Relaxed structures from a DFT study of C on Si's site at the perfect screw dislocation in Si (Fd-3m)

They can include metastable forms and reference structures, such as a clean host or a free molecule. Learned potentials proposed many of the starting structures, and made any amorphous part.

The defect in the dipole's cell (CSi575, charge -2), relaxed in r2SCAN:
576
Lattice="20.3435 -18.8596 1.9249 19.8426 18.8596 -1.9245 0 0 15.3992" pbc="T T T"
Si 28.894 9.807 -0.957
Si 13.27 9.01 -0.71
Si 26.661 9.059 -0.736
Si 13.271 6.644 -0.637
Si 15.502 9.777 -0.556
Si 24.415 13 -0.577
Si 17.762 5.876 -0.462
Si 24.442 5.916 -0.534
Si 19.983 6.678 -0.452
Si 19.975 9.035 -0.495
Si 22.198 9.838 -0.538
Si 15.506 12.131 -0.522
Si 22.191 12.197 -0.487
Si 17.722 12.93 -0.448
Si 17.791 3.521 -0.321
Si 17.669 15.284 -0.336
Si 19.891 16.097 -0.304
Si 15.734 0.367 -0.024
Si 39.05 0.374 0.005
Si 19.843 18.447 -0.048
Si 13.568 -0.451 0.053
Si 5.591 0.439 0.083
Si 28.808 0.473 0.28
Si 24.696 -3.513 0.38
Si 13.506 -2.812 0.365
Si 5.481 2.783 0.364
Si 34.519 3.456 0.388
Si 26.937 -2.705 0.515
Si 32.304 2.631 0.512
Si 11.318 -3.701 0.649
Si 7.714 3.508 0.615
Si 11.307 -6.022 0.721
Si 7.708 5.884 0.708
Si 29.149 -6.668 0.84
Si 30.019 6.66 0.845
Si 29.145 -9.031 0.921
Si 30.023 9.021 0.921
Si 9.056 -6.692 1.044
Si 9.925 9.019 0.973
Si 9.923 6.655 1.053
Si 31.367 -5.904 1.189
Si 31.371 -3.542 1.193
Si 27.76 3.654 1.232
Si 27.771 5.978 1.163
Si 12.16 9.768 1.195
Si 25.55 9.838 1.237
Si 14.401 5.864 1.338
Si 25.546 12.204 1.3
Si 6.762 -2.668 1.377
Si 12.2 2.686 1.35
Si 16.63 6.647 1.436
Si 23.327 6.699 1.402
Si 16.625 9.002 1.385
Si 23.321 9.057 1.371
Si 18.847 9.803 1.429
Si 14.385 12.907 1.393
Si 4.544 -3.495 1.498
Si 33.589 -2.822 1.518
Si 25.57 2.781 1.524
Si 14.419 3.501 1.489
Si 21.106 5.898 1.48
Si 18.841 12.159 1.471
Si 21.058 12.962 1.461
Si 10.282 -0.55 1.608
Si 18.915 2.734 1.637
Si 21.129 3.541 1.614
Si 21.017 15.316 1.596
Si 33.473 -0.477 1.802
Si 25.51 0.423 1.839
Si 23.345 -0.391 1.915
Si 35.694 0.348 1.906
Si 2.191 0.409 1.907
Si 12.401 0.359 1.886
Si 18.992 0.383 1.905
Si 16.783 -0.428 1.959
Si 6.671 -0.343 2.031
Si 19.147 -16.134 2.182
Si 21.359 -15.314 2.204
Si 21.303 -3.544 2.205
Si 16.837 -2.782 2.192
Si 23.524 -2.732 2.243
Si 21.342 -12.958 2.337
Si 19.092 -6.703 2.342
Si 14.623 -3.589 2.296
Si 35.651 2.692 2.265
Si 4.354 3.571 2.289
Si 16.878 -12.228 2.375
Si 23.561 -12.152 2.413
Si 16.875 -9.868 2.427
Si 23.565 -9.794 2.444
Si 19.097 -9.061 2.384
Si 14.634 -5.945 2.425
Si 21.313 -5.898 2.353
Si 14.656 -13.037 2.465
Si 25.796 -6.633 2.517
Si 10.152 -2.774 2.518
Si 12.414 -9.094 2.624
Si 25.786 -8.988 2.582
Si 12.418 -6.743 2.633
Si 28.057 -3.501 2.585
Si 31.155 3.471 2.554
Si 28.034 -5.868 2.708
Si 8.812 2.865 2.661
Si 31.154 5.837 2.697
Si 28.813 0.538 2.805
Si 8.705 0.558 2.936
Si 28.896 9.821 2.899
Si 7.934 -5.872 3.035
Si 11.057 5.853 3.047
Si 32.511 -6.744 3.114
Si 28.91 2.846 3.078
Si 26.669 6.697 3.15
Si 26.668 9.057 3.14
Si 7.941 -3.502 3.156
Si 30.269 -2.784 3.182
Si 11.06 3.487 3.189
Si 13.281 6.641 3.233
Si 13.277 9.001 3.169
Si 24.442 5.921 3.324
Si 15.506 9.778 3.298
Si 22.193 9.832 3.31
Si 15.503 12.132 3.327
Si 24.41 12.99 3.264
Si 34.715 -3.6 3.44
Si 17.754 5.868 3.385
Si 19.976 6.673 3.395
Si 19.97 9.03 3.353
Si 22.187 12.19 3.361
Si 17.721 12.936 3.405
Si 36.924 -2.792 3.548
Si 3.388 -2.725 3.478
Si 15.557 2.712 3.477
Si 17.779 3.512 3.525
Si 24.459 3.566 3.45
Si 17.696 15.291 3.537
Si 22.248 2.758 3.559
Si 19.905 16.102 3.561
Si 26.777 -0.351 3.714
Si 3.237 -0.384 3.823
Si 36.873 -0.439 3.78
Si 32.504 0.346 3.849
Si 15.605 0.365 3.832
Si 22.299 0.407 3.83
Si 39.079 0.379 3.833
Si 19.829 18.452 3.829
Si 13.38 -0.456 3.933
Si 20.107 -0.406 3.859
Si 5.403 0.434 3.902
Si 22.487 -16.1 4.104
Si 18.025 -15.353 4.141
Si 17.965 -3.57 4.128
Si 20.183 -2.758 4.103
Si 30.39 -0.571 4.128
Si 24.652 -3.493 4.243
Si 13.491 -2.802 4.213
Si 5.466 2.793 4.215
Si 34.518 3.481 4.25
Si 18.003 -12.996 4.28
Si 24.683 -12.934 4.34
Si 20.224 -12.185 4.271
Si 20.221 -9.827 4.312
Si 15.759 -6.729 4.336
Si 22.444 -6.662 4.303
Si 17.977 -5.925 4.261
Si 13.539 -12.248 4.436
Si 15.759 -9.087 4.368
Si 22.444 -9.021 4.354
Si 24.668 -5.855 4.399
Si 26.872 -2.674 4.367
Si 32.299 2.67 4.39
Si 26.907 -12.152 4.512
Si 13.54 -9.893 4.503
Si 26.911 -9.797 4.524
Si 11.259 -3.528 4.464
Si 7.654 3.683 4.5
Si 11.268 -5.904 4.558
Si 7.668 6.003 4.573
Si 29.15 -6.686 4.7
Si 30.023 6.644 4.688
Si 29.14 -9.044 4.77
Si 9.93 9.03 4.827
Si 30.022 9.008 4.765
Si 9.052 -6.674 4.902
Si 9.92 6.671 4.9
Si 31.401 -6.017 5.024
Si 27.809 5.87 5.031
Si 31.415 -3.699 5.1
Si 27.816 3.494 5.125
Si 12.158 9.783 5.073
Si 25.537 9.857 5.085
Si 6.766 -2.701 5.198
Si 12.21 2.655 5.232
Si 14.401 5.852 5.204
Si 16.626 8.998 5.238
Si 23.315 9.058 5.221
Si 25.534 12.213 5.153
Si 14.388 12.908 5.247
Si 4.541 -3.511 5.338
Si 21.099 5.9 5.328
Si 16.631 6.641 5.289
Si 23.318 6.701 5.253
Si 18.849 9.803 5.281
Si 18.843 12.161 5.322
Si 21.063 12.967 5.312
Si 33.602 -2.819 5.37
Si 25.583 2.776 5.378
Si 14.427 3.484 5.354
Si 8.687 0.533 5.459
Si 18.906 2.734 5.482
Si 21.12 3.545 5.46
Si 21.024 15.324 5.458
Si 33.668 -0.462 5.684
Si 6.568 -0.375 5.737
Si 18.97 0.382 5.731
Si 25.698 0.432 5.661
Si 16.778 -0.432 5.76
Si 23.472 -0.382 5.76
Si 2.193 0.411 5.807
Si 35.831 0.357 5.764
Si 12.301 0.327 5.881
Si 19.161 -16.131 6.027
Si 16.831 -2.784 6.027
Si 21.373 -15.318 6.051
Si 14.619 -3.594 6.138
Si 21.305 -3.532 6.069
Si 23.528 -2.723 6.122
Si 35.675 2.697 6.106
Si 4.354 3.574 6.146
Si 21.35 -12.961 6.185
Si 16.882 -12.216 6.229
Si 19.101 -9.052 6.238
Si 19.097 -6.695 6.196
Si 21.319 -5.889 6.206
Si 14.661 -13.021 6.326
Si 23.57 -12.157 6.263
Si 16.879 -9.858 6.28
Si 23.566 -9.8 6.294
Si 14.633 -5.95 6.264
Si 12.409 -9.093 6.447
Si 25.793 -9.017 6.426
Si 12.41 -6.734 6.435
Si 25.793 -6.655 6.364
Si 28.022 -3.505 6.421
Si 8.818 2.758 6.369
Si 31.128 3.473 6.434
Si 10.16 -2.882 6.508
Si 28.018 -5.871 6.557
Si 31.138 5.843 6.556
Si 30.369 -0.595 6.655
Si 28.894 9.807 6.743
Si 10.266 -0.575 6.785
Si 7.918 -5.868 6.893
Si 11.042 5.855 6.892
Si 32.507 -6.725 7.007
Si 7.91 -3.502 7.034
Si 30.264 -2.893 6.98
Si 11.028 3.485 7.011
Si 26.66 6.706 6.96
Si 13.269 9.011 7.038
Si 26.662 9.058 6.966
Si 28.921 2.743 7.074
Si 13.27 6.643 7.089
Si 15.504 9.773 7.149
Si 24.415 12.999 7.123
Si 17.763 5.875 7.239
Si 24.441 5.917 7.166
Si 19.984 6.678 7.248
Si 19.975 9.034 7.206
Si 22.198 9.838 7.162
Si 15.505 12.125 7.175
Si 22.191 12.197 7.214
Si 34.715 -3.6 7.291
Si 3.404 -2.725 7.33
Si 15.578 2.71 7.336
Si 24.453 3.562 7.297
Si 17.719 12.932 7.257
Si 36.919 -2.788 7.408
Si 22.24 2.759 7.401
Si 17.791 3.521 7.38
Si 17.66 15.285 7.407
Si 19.885 16.099 7.42
Si 32.401 0.313 7.555
Si 22.293 0.406 7.634
Si 3.365 -0.38 7.684
Si 20.084 -0.406 7.685
Si 26.677 -0.39 7.709
Si 36.872 -0.439 7.68
Si 15.734 0.366 7.675
Si 39.061 0.382 7.709
Si 19.843 18.452 7.66
Si 13.568 -0.452 7.752
Si 5.59 0.441 7.784
Si 22.486 -16.095 7.966
Si 18.04 -15.342 7.986
Si 17.947 -3.565 7.975
Si 20.16 -2.757 7.952
Si 28.795 0.517 7.977
Si 18.013 -12.988 8.128
Si 20.231 -12.18 8.118
Si 17.968 -5.922 8.109
Si 24.679 -3.504 8.109
Si 13.507 -2.812 8.063
Si 5.482 2.787 8.065
Si 34.526 3.465 8.087
Si 24.688 -12.93 8.2
Si 20.226 -9.824 8.161
Si 15.753 -9.084 8.219
Si 22.448 -9.019 8.203
Si 15.749 -6.726 8.187
Si 22.445 -6.663 8.153
Si 24.668 -5.861 8.247
Si 32.31 2.637 8.21
Si 13.526 -12.235 8.289
Si 11.319 -3.702 8.347
Si 26.916 -2.706 8.279
Si 7.714 3.515 8.316
Si 26.904 -12.129 8.409
Si 13.525 -9.87 8.352
Si 26.912 -9.778 8.401
Si 11.308 -6.022 8.42
Si 7.711 5.893 8.409
Si 30.019 6.66 8.547
Si 29.146 -9.029 8.624
Si 29.152 -6.666 8.553
Si 30.023 9.02 8.622
Si 9.056 -6.692 8.743
Si 9.928 9.032 8.678
Si 9.926 6.665 8.756
Si 31.372 -5.907 8.893
Si 27.772 5.979 8.873
Si 12.141 9.827 8.929
Si 25.551 9.837 8.938
Si 27.761 3.655 8.95
Si 14.405 5.857 9.049
Si 25.548 12.204 9
Si 31.367 -3.547 9.069
Si 6.762 -2.668 9.077
Si 12.201 2.684 9.052
Si 16.632 6.647 9.139
Si 23.327 6.699 9.102
Si 16.627 9.003 9.089
Si 23.322 9.056 9.07
Si 18.849 9.802 9.13
Si 14.38 12.905 9.085
Si 4.544 -3.495 9.2
Si 33.591 -2.816 9.216
Si 25.569 2.781 9.227
Si 14.421 3.496 9.195
Si 21.106 5.897 9.18
Si 18.839 12.158 9.174
Si 21.057 12.963 9.162
Si 10.283 -0.55 9.307
Si 18.915 2.733 9.338
Si 21.129 3.541 9.314
Si 21.022 15.317 9.304
Si 33.475 -0.472 9.505
Si 25.507 0.423 9.539
Si 23.341 -0.391 9.617
Si 2.193 0.415 9.611
Si 12.402 0.358 9.586
Si 18.991 0.383 9.605
Si 35.696 0.352 9.605
Si 16.783 -0.431 9.657
Si 6.671 -0.342 9.731
Si 19.156 -16.126 9.883
Si 21.367 -15.307 9.905
Si 21.284 -3.544 9.91
Si 16.836 -2.784 9.891
Si 21.348 -12.952 10.038
Si 19.09 -6.703 10.042
Si 14.622 -3.59 9.995
Si 23.496 -2.732 9.955
Si 35.654 2.696 9.964
Si 4.361 3.584 9.99
Si 16.88 -12.224 10.076
Si 23.567 -12.145 10.114
Si 16.875 -9.865 10.127
Si 23.571 -9.788 10.145
Si 19.097 -9.059 10.085
Si 14.634 -5.946 10.124
Si 21.309 -5.898 10.052
Si 14.657 -13.031 10.165
Si 25.8 -6.624 10.217
Si 10.154 -2.774 10.217
Si 12.414 -9.094 10.325
Si 25.792 -8.977 10.282
Si 12.418 -6.744 10.333
Si 31.159 3.465 10.254
Si 28.038 -5.86 10.421
Si 28.159 -3.508 10.355
Si 8.813 2.868 10.36
Si 31.152 5.833 10.397
Si 28.825 0.492 10.503
Si 8.706 0.56 10.634
Si 28.896 9.821 10.6
Si 7.936 -5.872 10.734
Si 11.058 5.856 10.746
Si 28.922 2.811 10.782
Si 26.668 9.058 10.843
Si 32.477 -6.655 10.871
Si 7.944 -3.502 10.855
Si 11.061 3.488 10.888
Si 13.279 6.649 10.933
Si 26.669 6.698 10.855
Si 13.273 9.015 10.868
Si 24.443 5.922 11.025
Si 15.504 9.785 10.997
Si 22.195 9.831 11.01
Si 15.494 12.139 11.028
Si 24.412 12.991 10.962
Si 17.757 5.868 11.086
Si 19.978 6.672 11.094
Si 19.973 9.029 11.053
Si 22.189 12.189 11.06
Si 17.715 12.936 11.105
Si 34.629 -3.613 11.171
Si 30.454 -2.895 11.205
Si 3.392 -2.723 11.18
Si 15.561 2.703 11.177
Si 17.78 3.512 11.225
Si 24.459 3.567 11.151
Si 17.68 15.291 11.238
Si 36.859 -2.794 11.281
Si 22.248 2.76 11.261
Si 19.895 16.101 11.26
Si 26.775 -0.365 11.408
Si 3.24 -0.382 11.524
Si 36.856 -0.444 11.487
Si 15.607 0.359 11.532
Si 22.297 0.41 11.531
Si 39.067 0.374 11.538
Si 19.826 18.45 11.529
Si 13.381 -0.458 11.633
Si 20.105 -0.406 11.56
Si 5.405 0.438 11.602
Si 32.505 0.351 11.552
Si 22.493 -16.092 11.806
Si 18.028 -15.351 11.84
Si 17.958 -3.571 11.831
Si 20.172 -2.758 11.808
Si 24.647 -3.498 11.934
Si 13.492 -2.803 11.913
Si 30.411 -0.588 11.86
Si 5.469 2.798 11.915
Si 34.52 3.48 11.949
Si 18.005 -12.994 11.98
Si 24.697 -12.917 12.041
Si 20.224 -12.184 11.971
Si 20.22 -9.827 12.012
Si 15.757 -6.73 12.037
Si 22.439 -6.663 12.002
Si 17.975 -5.926 11.961
Si 13.538 -12.251 12.137
Si 15.757 -9.088 12.069
Si 22.443 -9.022 12.054
Si 24.661 -5.857 12.096
Si 26.87 -2.688 12.059
Si 32.304 2.671 12.09
Si 26.924 -12.121 12.212
Si 13.538 -9.895 12.204
Si 26.94 -9.754 12.224
Si 11.26 -3.528 12.164
Si 7.656 3.689 12.198
Si 11.268 -5.904 12.258
Si 7.673 6.012 12.271
Si 29.208 -6.594 12.402
Si 30.023 6.641 12.387
Si 29.18 -8.977 12.471
Si 9.934 9.045 12.519
Si 30.021 9.006 12.465
Si 9.052 -6.674 12.601
Si 9.923 6.683 12.595
Si 31.405 -5.65 12.736
Si 27.813 5.858 12.73
Si 12.142 9.847 12.737
C 31.427 -3.685 12.824
Si 27.825 3.476 12.824
Si 25.536 9.861 12.785
Si 6.772 -2.7 12.895
Si 12.211 2.653 12.93
Si 14.405 5.843 12.893
Si 16.627 9.001 12.935
Si 23.316 9.058 12.921
Si 25.534 12.216 12.852
Si 4.55 -3.511 13.036
Si 33.297 -2.957 13.037
Si 14.429 3.478 13.048
Si 21.099 5.901 13.029
Si 16.631 6.642 12.987
Si 23.318 6.701 12.953
Si 18.851 9.802 12.978
Si 18.844 12.159 13.018
Si 14.382 12.915 12.954
Si 21.064 12.966 13.009
Si 25.586 2.773 13.076
Si 21.033 15.322 13.146
Si 8.689 0.535 13.157
Si 18.907 2.734 13.183
Si 21.12 3.546 13.16
Si 33.594 -0.563 13.379
Si 6.571 -0.375 13.435
Si 18.97 0.382 13.431
Si 25.699 0.429 13.354
Si 16.779 -0.434 13.461
Si 23.473 -0.384 13.458
Si 35.771 0.293 13.464
Si 2.191 0.409 13.507
Si 12.301 0.326 13.58
Si 19.155 -16.136 13.729
Si 16.829 -2.785 13.731
Si 21.368 -15.321 13.753
Si 14.618 -3.595 13.84
Si 21.303 -3.534 13.766
Si 23.526 -2.726 13.813
Si 35.643 2.653 13.805
Si 4.353 3.572 13.846
Si 21.349 -12.964 13.885
Si 16.881 -12.218 13.929
Si 19.099 -9.053 13.938
Si 19.095 -6.696 13.897
Si 21.317 -5.89 13.905
Si 14.662 -13.023 14.027
Si 23.569 -12.157 13.963
Si 16.878 -9.859 13.98
Si 23.567 -9.802 13.992
Si 14.633 -5.95 13.965
Si 12.408 -9.094 14.147
Si 25.795 -9.016 14.125
Si 12.409 -6.735 14.136
Si 25.788 -6.657 14.06
Si 28.084 -3.509 14.061
Si 8.819 2.759 14.066
Si 31.13 3.469 14.131
Si 28.009 -5.869 14.248
Si 10.162 -2.881 14.209
Si 30.393 -0.639 14.34
Si 31.138 5.839 14.256
Si 30.424 -2.996 14.371
Si 10.267 -0.574 14.484
Si 7.919 -5.867 14.593
Si 11.041 5.857 14.584
Si 32.482 -6.635 14.66
Si 7.912 -3.502 14.733
Si 11.028 3.486 14.707
Si 26.66 6.707 14.653
Si 28.933 2.71 14.769
Si 34.628 -3.599 14.944
Si 3.41 -2.726 15.022
Si 15.578 2.71 15.034
Si 24.454 3.56 14.994
Si 36.865 -2.794 15.081
Si 22.241 2.759 15.1
Si 32.395 0.304 15.256
Si 22.296 0.405 15.332
Si 3.366 -0.382 15.381
Si 20.086 -0.407 15.385
Si 26.673 -0.385 15.402
Si 36.858 -0.45 15.375
Si 22.484 -16.097 15.666
Si 18.016 -15.371 15.686
Si 17.95 -3.564 15.678
Si 20.165 -2.757 15.652
Si 18.001 -13.008 15.827
Si 20.221 -12.193 15.817
Si 17.968 -5.922 15.811
Si 24.687 -12.932 15.899
Si 20.221 -9.834 15.859
Si 15.752 -9.085 15.919
Si 22.444 -9.026 15.901
Si 15.749 -6.727 15.888
Si 22.441 -6.668 15.852
Si 24.667 -5.869 15.944
Si 13.525 -12.237 15.989
Si 26.903 -12.131 16.108
Si 13.525 -9.872 16.052
Si 26.911 -9.78 16.099
